Relaxed structures from a DFT study of Mn on Ga's site at the As core of the 30° Shockley partial in GaAs (F-43m)

They can include metastable forms and reference structures, such as a clean host or a free molecule. Learned potentials proposed many of the starting structures, and made any amorphous part.

The defect in the dipole's cell (As288Ga287Mn, charge -2, net moment 4 μB), relaxed in r2SCAN:
576
Lattice="21.4436 -19.6645 0.9696 20.3312 19.6645 -0.8532 0 0 16.0337" pbc="T T T"
As 12.492 9.404 -0.361
Ga 28.726 10.232 -0.284
As 17.195 6.132 -0.187
As 24.152 6.124 -0.152
Ga 19.513 6.94 -0.153
Ga 26.458 6.941 -0.205
As 19.488 9.393 -0.163
As 26.429 9.39 -0.208
Ga 14.825 10.213 -0.234
Ga 21.804 10.207 -0.156
As 14.853 12.675 -0.205
Ga 17.255 3.679 -0.124
Ga 24.216 3.673 -0.099
As 21.804 12.657 -0.119
Ga 17.185 13.486 -0.13
Ga 24.115 13.476 -0.145
As 24.133 15.92 -0.071
Ga 15.225 0.41 0.024
As 17.247 15.942 -0.043
Ga 19.579 16.776 -0.013
As 12.99 -0.46 0.079
Ga 26.858 -2.856 0.236
Ga 12.985 -2.919 0.262
As 29.293 -6.933 0.401
As 31.641 -3.582 0.394
Ga 10.737 -6.311 0.454
Ga 31.622 -6.064 0.494
As 10.762 -3.911 0.45
As 8.395 -7.004 0.601
Ga 6.096 -2.904 0.704
Ga 33.998 -2.806 0.862
As 6.17 -0.478 0.902
Ga 3.948 0.405 0.972
As 41.202 -0.426 1.112
Ga 38.922 0.411 1.168
As 4.248 2.862 1.227
As 34.16 -0.364 1.282
Ga 6.626 3.66 1.351
As 6.643 6.135 1.386
Ga 34.49 3.747 1.509
As 34.53 6.188 1.538
Ga 8.984 6.932 1.56
Ga 11.328 10.258 1.616
As 9.597 -0.612 1.676
As 11.421 2.797 1.693
As 32.189 2.996 1.676
As 13.689 6.129 1.72
Ga 29.91 7 1.673
As 29.894 9.436 1.695
Ga 13.728 3.666 1.792
As 27.623 6.137 1.791
Ga 16.013 6.944 1.802
As 16.001 9.402 1.784
As 22.965 9.393 1.844
Ga 18.325 10.214 1.838
Ga 25.276 10.213 1.806
As 25.273 12.661 1.839
As 18.434 2.858 1.905
As 25.381 2.858 1.909
Ga 20.743 3.673 1.917
Ga 27.678 3.682 1.85
As 20.681 6.126 1.86
Ga 22.993 6.941 1.853
As 18.34 12.67 1.876
Ga 20.661 13.489 1.896
As 23.218 -0.418 2.046
As 30.04 -0.406 1.954
Ga 11.774 0.358 2.007
Ga 25.517 0.405 2.008
As 20.71 15.943 1.981
Ga 23.03 16.78 1.965
As 16.296 -0.416 2.084
Ga 18.584 0.407 2.054
As 18.73 -16.789 2.214
Ga 21.047 -15.962 2.187
As 21.043 -3.686 2.187
Ga 16.409 -2.87 2.201
Ga 23.353 -2.87 2.19
As 21.111 -13.504 2.258
Ga 16.502 -12.67 2.314
Ga 23.435 -12.69 2.274
As 16.505 -10.22 2.334
As 23.453 -10.23 2.295
Ga 18.814 -9.406 2.291
Ga 25.777 -9.413 2.341
As 18.791 -6.954 2.271
As 25.767 -6.955 2.309
Ga 14.16 -6.158 2.337
Ga 21.102 -6.139 2.256
As 14.121 -3.708 2.282
As 28.05 -3.676 2.284
Ga 30.37 -2.819 2.32
Ga 28.092 -6.133 2.379
Ga 9.569 -2.975 2.365
Ga 32.167 0.656 2.377
As 30.45 -10.253 2.483
Ga 11.883 -9.446 2.459
As 11.871 -7.012 2.477
As 32.792 -6.929 2.534
Ga 7.244 -6.163 2.622
As 7.252 -3.727 2.677
Ga 35.134 -6.147 2.757
As 35.189 -3.69 2.845
Mn 7.555 0.399 2.821
Ga 37.546 -2.889 2.941
As 2.828 -0.422 2.982
Ga 0.552 0.414 3.037
As 37.783 -0.436 3.155
Ga 35.503 0.366 3.25
As 7.828 2.848 3.355
As 35.617 2.855 3.463
Ga 10.158 3.626 3.613
As 10.182 6.106 3.592
Ga 33.382 6.994 3.562
As 12.502 9.423 3.648
Ga 31.084 3.85 3.691
As 31.052 6.264 3.68
Ga 12.5 6.95 3.697
Ga 28.739 10.237 3.718
As 14.928 2.856 3.838
As 28.841 2.864 3.842
As 17.191 6.128 3.823
Ga 26.465 6.954 3.801
As 19.491 9.395 3.844
As 26.435 9.403 3.799
Ga 14.831 10.229 3.776
As 14.85 12.691 3.807
As 21.915 2.855 3.932
Ga 17.247 3.672 3.888
Ga 24.217 3.674 3.908
As 24.16 6.127 3.855
Ga 19.51 6.94 3.857
Ga 21.808 10.214 3.852
As 21.818 12.667 3.888
Ga 17.182 13.493 3.884
Ga 24.133 13.494 3.86
As 24.179 15.944 3.935
Ga 22.055 0.404 4.04
Ga 28.911 0.383 3.979
As 17.236 15.948 3.978
Ga 19.568 16.778 4.001
As 12.781 -0.438 4.114
As 19.762 -0.416 4.059
As 26.626 -0.42 4.056
Ga 15.077 0.407 4.053
As 22.191 -16.787 4.182
Ga 17.58 -15.965 4.236
Ga 24.533 -15.971 4.2
As 17.574 -3.688 4.209
As 24.53 -3.69 4.219
Ga 19.874 -2.868 4.18
As 17.643 -13.506 4.301
As 24.593 -13.507 4.278
Ga 19.956 -12.686 4.27
Ga 26.928 -12.69 4.347
As 19.969 -10.228 4.293
Ga 15.35 -9.408 4.348
Ga 22.286 -9.413 4.294
As 15.327 -6.961 4.333
As 22.267 -6.957 4.271
Ga 17.629 -6.139 4.274
Ga 24.586 -6.144 4.297
Ga 12.937 -2.887 4.272
Ga 26.847 -2.864 4.253
As 13.051 -10.238 4.438
As 26.952 -10.223 4.358
As 29.298 -6.931 4.409
As 10.643 -3.683 4.448
As 31.657 -3.58 4.4
Ga 29.287 -9.407 4.463
Ga 10.684 -6.143 4.463
Ga 31.628 -6.064 4.501
As 8.39 -6.986 4.603
Ga 6.156 -2.854 4.749
Ga 34.038 -2.844 4.856
As 6.334 -0.412 4.866
Ga 32.252 0.651 4.861
Ga 4.061 0.404 4.976
As 41.155 -0.422 5.139
Ga 38.87 0.412 5.208
As 4.261 2.873 5.224
As 34.373 -0.43 5.279
Ga 6.622 3.701 5.296
As 6.645 6.16 5.397
Ga 34.512 3.752 5.486
As 34.538 6.192 5.543
As 32.228 2.976 5.639
Ga 8.992 6.932 5.562
Ga 11.329 10.26 5.626
As 11.393 2.813 5.688
As 13.683 6.123 5.73
Ga 29.905 7.013 5.71
As 29.891 9.448 5.714
Ga 13.716 3.656 5.808
Ga 27.669 3.688 5.828
As 27.618 6.143 5.799
Ga 16.009 6.941 5.812
As 16 9.4 5.79
Ga 18.326 10.212 5.846
Ga 25.273 10.208 5.816
As 30.24 -0.349 5.948
As 18.434 2.858 5.912
As 25.374 2.858 5.918
Ga 20.742 3.671 5.925
As 20.681 6.125 5.867
Ga 22.993 6.939 5.858
As 22.963 9.391 5.852
As 18.345 12.667 5.881
As 25.265 12.654 5.851
Ga 20.667 13.49 5.901
Ga 18.579 0.406 6.037
Ga 25.48 0.405 6.045
As 20.72 15.944 5.981
Ga 23.04 16.785 5.959
As 16.29 -0.417 6.053
As 23.192 -0.421 6.071
Ga 11.575 0.381 6.103
As 18.719 -16.788 6.226
Ga 21.04 -15.962 6.195
As 21.038 -3.687 6.2
Ga 16.397 -2.868 6.198
Ga 23.348 -2.872 6.202
As 21.108 -13.503 6.266
Ga 16.508 -12.666 6.319
Ga 23.433 -12.685 6.279
As 16.507 -10.217 6.344
As 23.455 -10.225 6.302
Ga 18.815 -9.405 6.302
Ga 25.781 -9.408 6.35
As 18.788 -6.952 6.283
As 25.776 -6.947 6.317
Ga 14.155 -6.15 6.336
Ga 21.099 -6.14 6.268
As 14.107 -3.701 6.272
As 28.074 -3.657 6.288
Ga 30.399 -2.782 6.319
Ga 11.877 -9.428 6.441
As 11.861 -6.99 6.433
Ga 28.104 -6.12 6.385
As 30.453 -10.252 6.494
As 32.79 -6.927 6.547
Ga 9.529 -2.956 6.545
Ga 7.238 -6.189 6.636
As 7.238 -3.759 6.714
Ga 35.13 -6.144 6.778
As 35.174 -3.686 6.881
Ga 7.353 0.392 6.947
Ga 37.527 -2.877 6.962
As 9.551 -0.59 7.019
As 2.847 -0.415 6.95
Ga 0.572 0.419 7.018
As 37.702 -0.418 7.206
Ga 35.41 0.444 7.336
As 7.757 2.83 7.318
As 35.601 2.901 7.482
Ga 10.143 3.576 7.627
As 10.156 6.07 7.604
Ga 33.375 6.995 7.565
Ga 31.085 3.731 7.675
As 31.072 6.182 7.676
Ga 12.483 6.928 7.705
As 12.493 9.407 7.656
Ga 28.727 10.238 7.73
As 14.938 2.848 7.845
As 28.813 2.887 7.839
As 17.193 6.131 7.831
Ga 26.458 6.943 7.812
As 26.43 9.393 7.809
Ga 14.827 10.215 7.783
As 14.854 12.677 7.812
Ga 28.997 0.443 7.912
As 21.911 2.853 7.942
Ga 17.246 3.676 7.895
Ga 24.215 3.673 7.918
As 24.152 6.125 7.865
Ga 19.512 6.942 7.865
As 19.49 9.396 7.854
Ga 21.807 10.213 7.861
As 21.813 12.667 7.898
Ga 17.187 13.488 7.887
Ga 24.126 13.491 7.87
As 24.158 15.943 7.946
As 26.698 -0.408 8.031
As 17.25 15.943 7.975
Ga 19.583 16.777 8.003
As 12.887 -0.432 8.091
As 19.723 -0.416 8.072
Ga 15.148 0.396 8.054
Ga 22.022 0.4 8.057
As 22.197 -16.783 8.184
Ga 24.536 -15.962 8.193
As 17.556 -3.684 8.216
As 24.54 -3.684 8.224
Ga 19.859 -2.868 8.188
Ga 17.582 -15.96 8.25
As 17.643 -13.502 8.311
As 24.593 -13.501 8.283
Ga 19.957 -12.685 8.279
As 19.973 -10.228 8.301
Ga 22.29 -9.412 8.303
As 15.312 -6.957 8.34
As 22.273 -6.956 8.278
Ga 17.617 -6.137 8.283
Ga 24.593 -6.139 8.304
Ga 12.947 -2.887 8.278
Ga 26.859 -2.856 8.253
Ga 26.927 -12.685 8.358
As 13.032 -10.222 8.439
As 26.951 -10.221 8.371
Ga 15.34 -9.407 8.355
As 29.294 -6.932 8.42
As 31.641 -3.582 8.412
Ga 29.286 -9.408 8.471
Ga 10.727 -6.249 8.479
Ga 31.622 -6.064 8.512
As 10.713 -3.843 8.475
As 8.397 -6.997 8.614
Ga 6.13 -2.872 8.748
Ga 33.998 -2.805 8.879
As 6.203 -0.411 8.951
Ga 3.949 0.419 8.998
As 41.205 -0.425 9.132
Ga 38.924 0.411 9.187
As 4.227 2.875 9.236
As 34.158 -0.364 9.297
Ga 6.594 3.668 9.311
As 6.64 6.136 9.402
Ga 34.491 3.747 9.523
As 34.53 6.188 9.55
Ga 8.985 6.922 9.573
Ga 11.326 10.253 9.634
As 11.411 2.794 9.7
As 32.19 2.997 9.692
As 13.683 6.123 9.736
Ga 29.911 6.999 9.687
As 29.895 9.435 9.707
Ga 13.722 3.66 9.808
As 27.623 6.136 9.807
Ga 16.009 6.94 9.82
As 15.999 9.4 9.801
Ga 25.273 10.207 9.822
As 9.502 -0.608 9.931
As 18.428 2.856 9.921
As 25.381 2.857 9.925
Ga 20.738 3.67 9.933
Ga 27.678 3.682 9.866
As 20.678 6.123 9.877
Ga 22.99 6.938 9.869
As 22.962 9.39 9.861
Ga 18.324 10.213 9.855
As 18.341 12.669 9.893
As 25.266 12.654 9.856
Ga 20.663 13.49 9.912
As 30.04 -0.406 9.97
Ga 25.518 0.405 10.022
As 20.713 15.944 9.998
Ga 23.035 16.778 9.979
As 16.266 -0.416 10.103
As 23.219 -0.419 10.058
Ga 11.689 0.36 10.077
Ga 18.561 0.405 10.07
As 18.73 -16.789 10.231
Ga 21.047 -15.961 10.201
As 21.042 -3.687 10.2
Ga 16.394 -2.868 10.218
Ga 23.352 -2.87 10.205
As 21.11 -13.504 10.275
Ga 16.502 -12.67 10.328
Ga 23.434 -12.688 10.289
As 16.505 -10.22 10.346
As 23.453 -10.229 10.312
Ga 18.814 -9.406 10.306
As 18.791 -6.954 10.283
As 25.767 -6.954 10.328
Ga 21.101 -6.14 10.271
As 14.102 -3.697 10.292
As 28.05 -3.677 10.301
Ga 30.371 -2.819 10.338
Ga 25.777 -9.411 10.361
Ga 14.152 -6.147 10.353
Ga 28.093 -6.133 10.397
Ga 32.167 0.657 10.393
As 30.449 -10.261 10.502
Ga 11.879 -9.434 10.472
As 11.862 -6.997 10.491
Ga 9.547 -2.959 10.46
As 32.791 -6.933 10.552
Ga 7.239 -6.192 10.637
As 7.252 -3.759 10.702
Ga 35.133 -6.15 10.775
As 35.187 -3.692 10.862
Ga 7.523 0.389 10.923
Ga 37.544 -2.89 10.957
As 2.831 -0.422 11.001
Ga 0.551 0.415 11.059
As 37.779 -0.437 11.17
Ga 35.5 0.366 11.265
As 7.781 2.831 11.326
As 35.617 2.855 11.479
Ga 10.157 3.576 11.628
As 10.161 6.068 11.614
Ga 33.382 6.99 11.573
Ga 31.084 3.85 11.707
As 31.052 6.263 11.696
Ga 12.486 6.926 11.714
As 12.492 9.404 11.666
Ga 28.741 10.222 11.734
As 17.187 6.123 11.84
Ga 26.465 6.95 11.817
As 26.434 9.398 11.815
Ga 14.823 10.218 11.793
As 14.845 12.682 11.823
As 14.923 2.846 11.854
As 21.915 2.854 11.947
As 28.84 2.863 11.858
Ga 17.243 3.667 11.906
Ga 24.217 3.672 11.924
As 24.159 6.125 11.87
Ga 19.507 6.937 11.874
As 19.488 9.392 11.861
Ga 21.806 10.211 11.869
As 21.816 12.665 11.905
Ga 17.178 13.488 11.9
Ga 24.132 13.488 11.879
Ga 28.911 0.383 11.995
As 17.232 15.944 11.993
As 24.175 15.942 11.956
Ga 19.563 16.775 12.016
As 19.766 -0.418 12.064
As 26.626 -0.42 12.071
Ga 15.062 0.397 12.089
Ga 22.057 0.403 12.051
As 22.188 -16.786 12.2
Ga 24.525 -15.964 12.217
As 17.575 -3.691 12.218
As 24.529 -3.69 12.235
Ga 19.874 -2.87 12.193
As 12.755 -0.442 12.172
Ga 17.581 -15.965 12.252
As 17.642 -13.506 12.317
As 24.589 -13.504 12.297
Ga 19.955 -12.686 12.286
As 19.968 -10.229 12.309
Ga 22.286 -9.414 12.311
As 15.328 -6.963 12.342
As 22.267 -6.958 12.287
Ga 17.631 -6.142 12.288
Ga 24.585 -6.143 12.314
Ga 12.938 -2.889 12.299
Ga 26.846 -2.864 12.269
Ga 26.926 -12.696 12.366
As 13.052 -10.242 12.444
As 26.952 -10.228 12.377
Ga 15.351 -9.41 12.361
As 29.297 -6.934 12.427
As 31.656 -3.582 12.417
Ga 29.286 -9.411 12.48
Ga 10.687 -6.162 12.498
Ga 31.627 -6.067 12.518
As 10.651 -3.706 12.504
As 8.393 -7.004 12.618
Ga 6.166 -2.905 12.75
Ga 34.037 -2.845 12.872
As 6.345 -0.444 12.904
Ga 32.251 0.652 12.877
Ga 4.049 0.406 12.996
As 41.145 -0.424 13.152
Ga 38.862 0.413 13.223
As 4.247 2.867 13.243
As 34.371 -0.431 13.295
Ga 6.605 3.667 13.329
As 6.645 6.134 13.409
Ga 34.511 3.752 13.502
As 34.537 6.191 13.558
Ga 8.988 6.921 13.583
Ga 11.325 10.253 13.642
As 11.381 2.778 13.726
As 32.227 2.976 13.655
As 13.674 6.108 13.749
Ga 29.904 7.007 13.728
As 29.892 9.44 13.733
Ga 13.713 3.64 13.824
Ga 27.669 3.686 13.845
As 27.618 6.14 13.816
Ga 16.002 6.932 13.828
As 15.995 9.392 13.807
Ga 25.271 10.2 13.832
As 18.438 2.856 13.927
As 25.374 2.857 13.935
Ga 20.745 3.671 13.94
As 20.681 6.123 13.883
Ga 22.993 6.936 13.874
As 22.961 9.386 13.868
Ga 18.321 10.206 13.862
As 25.261 12.645 13.869
As 18.34 12.662 13.897
Ga 20.661 13.485 13.917
As 30.238 -0.349 13.964
Ga 18.604 0.406 14.047
As 20.711 15.939 13.997
Ga 23.029 16.778 13.979
As 16.323 -0.425 14.057
As 23.193 -0.421 14.085
Ga 25.481 0.404 14.061
As 18.718 -16.788 14.243
Ga 21.04 -15.961 14.216
As 21.04 -3.688 14.214
Ga 16.413 -2.876 14.214
Ga 23.348 -2.871 14.218
Ga 11.624 0.359 14.227
As 21.106 -13.503 14.284
Ga 16.507 -12.667 14.335
Ga 23.431 -12.686 14.301
As 23.454 -10.226 14.32
Ga 18.815 -9.406 14.318
As 18.79 -6.954 14.297
As 25.775 -6.948 14.333
Ga 21.1 -6.14 14.284
As 14.126 -3.717 14.282
As 28.072 -3.657 14.305
Ga 30.398 -2.782 14.335
As 16.507 -10.218 14.359
Ga 25.78 -9.409 14.368
As 11.877 -7.024 14.446
Ga 14.166 -6.165 14.351
Ga 28.103 -6.12 14.402
As 30.45 -10.262 14.511
Ga 11.884 -9.455 14.455
As 32.788 -6.933 14.563
Ga 7.238 -6.219 14.647
Ga 9.538 -3.028 14.607
As 7.234 -3.791 14.728
Ga 35.128 -6.148 14.794
As 35.172 -3.688 14.897
Ga 37.524 -2.878 14.978
As 2.833 -0.422 14.962
Ga 0.562 0.417 15.027
Ga 7.33 0.39 15.007
As 9.532 -0.638 15.199
As 37.699 -0.418 15.223
Ga 35.407 0.445 15.353
As 7.757 2.823 15.353
As 35.599 2.902 15.499
As 10.153 6.068 15.626
Ga 33.377 6.988 15.584
Ga 10.149 3.575 15.66
Ga 31.085 3.729 15.693
As 31.071 6.18 15.695
Ga 12.482 6.926 15.725
Ga 28.996 0.442 15.929
As 14.946 2.851 15.862
As 28.812 2.886 15.857
As 26.696 -0.408 16.048
As 21.913 2.853 15.959
As 19.736 -0.417 16.087
Ga 22.031 0.4 16.073
As 22.197 -16.786 16.204
Ga 24.54 -15.97 16.232
As 17.567 -3.689 16.233
As 24.539 -3.683 16.241
Ga 19.868 -2.868 16.205
Ga 17.581 -15.959 16.268
As 17.641 -13.501 16.328
As 24.593 -13.508 16.301
Ga 19.955 -12.685 16.297
As 19.972 -10.227 16.319
Ga 22.289 -9.412 16.321
As 22.272 -6.955 16.295
Ga 17.623 -6.141 16.3
Ga 24.592 -6.139 16.32
Ga 26.929 -12.697 16.376
As 26.952 -10.229 16.384
Ga 15.342 -9.414 16.373
As 15.32 -6.965 16.358
As 13.036 -10.233 16.459
Ga 29.284 -9.408 16.486
